Relaxed structures: R-3m LiRhO2(10-14) on F-43m NbFeSb(100)

2 cells of LiRhO2(10-14) on 2 of NbFeSb(100), with [1-210] along [001]; the film is strained by +1.4% and −2.6% in the plane and +0.9% along its normal. The learned potential PET-MAD placed the film on the substrate, for up to three pairs of terminations. DFT then relaxed up to 6 Å on each side of the interface, with the rest of the substrate held and the rest of the film rigid, and the same atoms of each slab alone.

The interface (16 Fe, 18 Li, 16 Nb, 36 O, 18 Rh and 16 Sb atoms), relaxed in r2SCAN+rVV10:
120
Lattice="4.1792 4.1792 0 -4.1792 4.1792 0 0 0 56" pbc="T T F"
Fe 2.088 4.177 7.153
Sb -3.957 4.183 8.154
Sb -0.227 4.181 8.154
Nb 2.089 2.289 8.471
Nb 2.086 6.068 8.474
Fe -0.003 2.09 9.833
Fe 0 6.269 9.833
Nb -4.173 4.179 11.245
Nb -0.007 4.179 11.246
Sb 2.089 2.095 11.331
Sb 2.09 6.265 11.332
Fe -2.09 4.179 12.77
Fe 2.09 4.179 12.77
Sb 0 0 14.248
Nb -2.09 2.09 14.248
Nb 2.09 2.09 14.248
Sb 0 4.179 14.248
Fe 0 2.09 15.725
Fe 0 6.269 15.725
Nb 0 0 17.203
Sb -2.09 2.09 17.203
Sb 2.09 2.09 17.203
Nb 0 4.179 17.203
Fe -2.09 4.179 18.681
Fe 2.09 4.179 18.681
Sb 0 0 20.158
Nb -2.09 2.09 20.158
Nb 2.09 2.09 20.158
Sb 0 4.179 20.158
Fe 0 2.09 21.636
Fe 0 6.269 21.636
Nb 0 0 23.113
Sb -2.09 2.09 23.113
Sb 2.09 2.09 23.113
Nb 0 4.179 23.113
Fe -2.09 4.179 24.591
Fe 2.09 4.179 24.591
Sb 0.004 4.171 26.049
Nb 2.087 2.088 26.074
Nb 2.089 6.257 26.078
Sb 0.001 8.351 26.078
Fe 0.013 2.094 27.549
Fe -0.01 6.243 27.553
Nb -0.063 4.168 28.966
Sb 2.117 6.121 29.048
Sb 2.09 2.145 29.062
Nb -4.09 4.127 29.08
Fe -1.989 4.159 30.223
Rh 0.004 8.196 31.62
Rh -2.055 6.105 31.826
O -0.02 6.171 31.857
O 0.061 1.865 31.993
O -2.08 4.044 32.001
O 2.177 3.964 31.961
Li 2.026 6.106 32.109
Li 0.041 4.143 32.197
O -2.134 6.165 33.926
Rh 0.009 1.931 34.032
Rh 2.114 4.027 34.033
Li -0.021 6.241 34.025
O 0.036 4.012 34.102
Li -2.186 4.071 34.115
O 2.138 6.076 34.117
O -0.042 8.266 34.133
O -0.107 2.068 36.099
O 1.975 4.147 36.083
Li 4.106 4.113 36.138
Li 1.996 2.043 36.206
O -2.119 4.078 36.231
Rh -0.073 4.116 36.153
O -0.037 6.162 36.231
Rh 2.018 6.201 36.162
O -0.193 4.234 38.212
O 1.897 6.324 38.212
Li -0.154 2.108 38.277
O 1.97 2.073 38.337
Rh -2.245 4.196 38.275
Li 1.935 4.197 38.277
O 4.059 4.162 38.337
Rh -0.155 6.286 38.275
O -2.37 4.322 40.331
O -0.281 6.412 40.331
Rh 1.847 2.195 40.394
Li -0.242 4.285 40.395
Rh 3.936 4.284 40.394
Li 1.847 6.375 40.395
O -0.208 2.161 40.455
O 1.882 4.25 40.455
O 1.721 2.321 42.449
O 3.811 4.41 42.449
Rh -0.331 2.283 42.512
Li -2.42 4.373 42.514
Rh 1.759 4.372 42.512
Li -0.33 6.463 42.514
O -0.296 4.338 42.574
O 1.794 6.428 42.574
Li 1.684 2.349 44.551
O -0.45 2.402 44.571
O -2.474 4.426 44.645
Li 3.773 4.439 44.551
Rh -0.418 4.459 44.619
O 1.639 4.491 44.571
O -0.384 6.516 44.645
Rh 1.672 6.548 44.619
Rh -2.605 4.554 46.735
O -0.559 4.598 46.66
Rh -0.516 6.644 46.735
O 1.53 6.688 46.66
Li -0.544 2.487 46.806
Li 1.545 4.577 46.806
O 1.625 2.414 46.874
O 3.715 4.504 46.874
O -0.524 2.468 48.811
Li -0.495 4.548 48.817
O -2.691 4.633 48.78
O 1.566 4.558 48.811
Li 1.595 6.638 48.817
O -0.602 6.723 48.78
Rh 1.497 2.537 48.85
Rh 3.586 4.626 48.85

The strained slab of R-3m LiRhO2(10-14) alone (18 Li, 36 O and 18 Rh atoms), relaxed in r2SCAN+rVV10:
72
Lattice="4.1792 4.1792 0 -4.1792 4.1792 0 0 0 30.24" pbc="T T F"
Rh -1.958 6.002 6.639
Rh 0.132 8.091 6.639
O 0.128 1.827 6.726
O 2.217 3.917 6.726
O -2.042 3.997 6.661
Li 0.045 4.009 6.691
O 0.048 6.086 6.661
Li 2.134 6.099 6.691
O -2.103 6.148 8.61
O -0.013 8.237 8.61
Li -2.028 3.982 8.696
Li 0.061 6.072 8.697
Rh 0.039 1.916 8.753
Rh 2.129 4.005 8.753
O 0.085 3.96 8.851
O 2.175 6.049 8.851
O -0.09 2.046 10.842
O 1.999 4.136 10.842
O -2.113 4.069 10.95
Rh -0.055 4.101 10.89
O -0.024 6.159 10.95
Rh 2.034 6.19 10.89
Li 2.007 2.037 10.965
Li 4.098 4.126 10.964
O -0.182 4.228 12.941
O 1.908 6.317 12.941
Li -0.143 2.101 13.006
Rh -2.233 4.189 13.004
Li 1.946 4.19 13.006
Rh -0.144 6.279 13.004
O 1.981 2.066 13.066
O 4.071 4.155 13.066
Rh 1.858 2.188 15.123
O -2.359 4.315 15.06
Li -0.231 4.278 15.124
Rh 3.947 4.277 15.123
O -0.27 6.405 15.06
Li 1.858 6.368 15.124
O -0.197 2.154 15.184
O 1.893 4.243 15.184
Rh -0.32 2.276 17.241
O 1.732 2.314 17.178
Li -2.409 4.366 17.242
Rh 1.77 4.365 17.241
O 3.822 4.403 17.178
Li -0.319 6.456 17.242
O -0.285 4.331 17.303
O 1.805 6.421 17.303
Li 1.695 2.342 19.28
O -0.439 2.395 19.299
Li 3.784 4.432 19.28
Rh -0.407 4.452 19.348
O 1.65 4.484 19.299
Rh 1.683 6.541 19.348
O -2.462 4.419 19.374
O -0.373 6.509 19.374
O -0.548 4.591 21.389
O 1.541 6.681 21.389
Li -0.533 2.48 21.536
Rh -2.594 4.547 21.464
Li 1.556 4.57 21.536
Rh -0.505 6.637 21.464
O 1.636 2.407 21.603
O 3.726 4.497 21.603
O -0.513 2.461 23.54
Li -0.484 4.541 23.546
O -2.68 4.626 23.509
O 1.577 4.551 23.54
Li 1.606 6.63 23.546
O -0.591 6.716 23.509
Rh 1.508 2.53 23.579
Rh 3.597 4.619 23.579
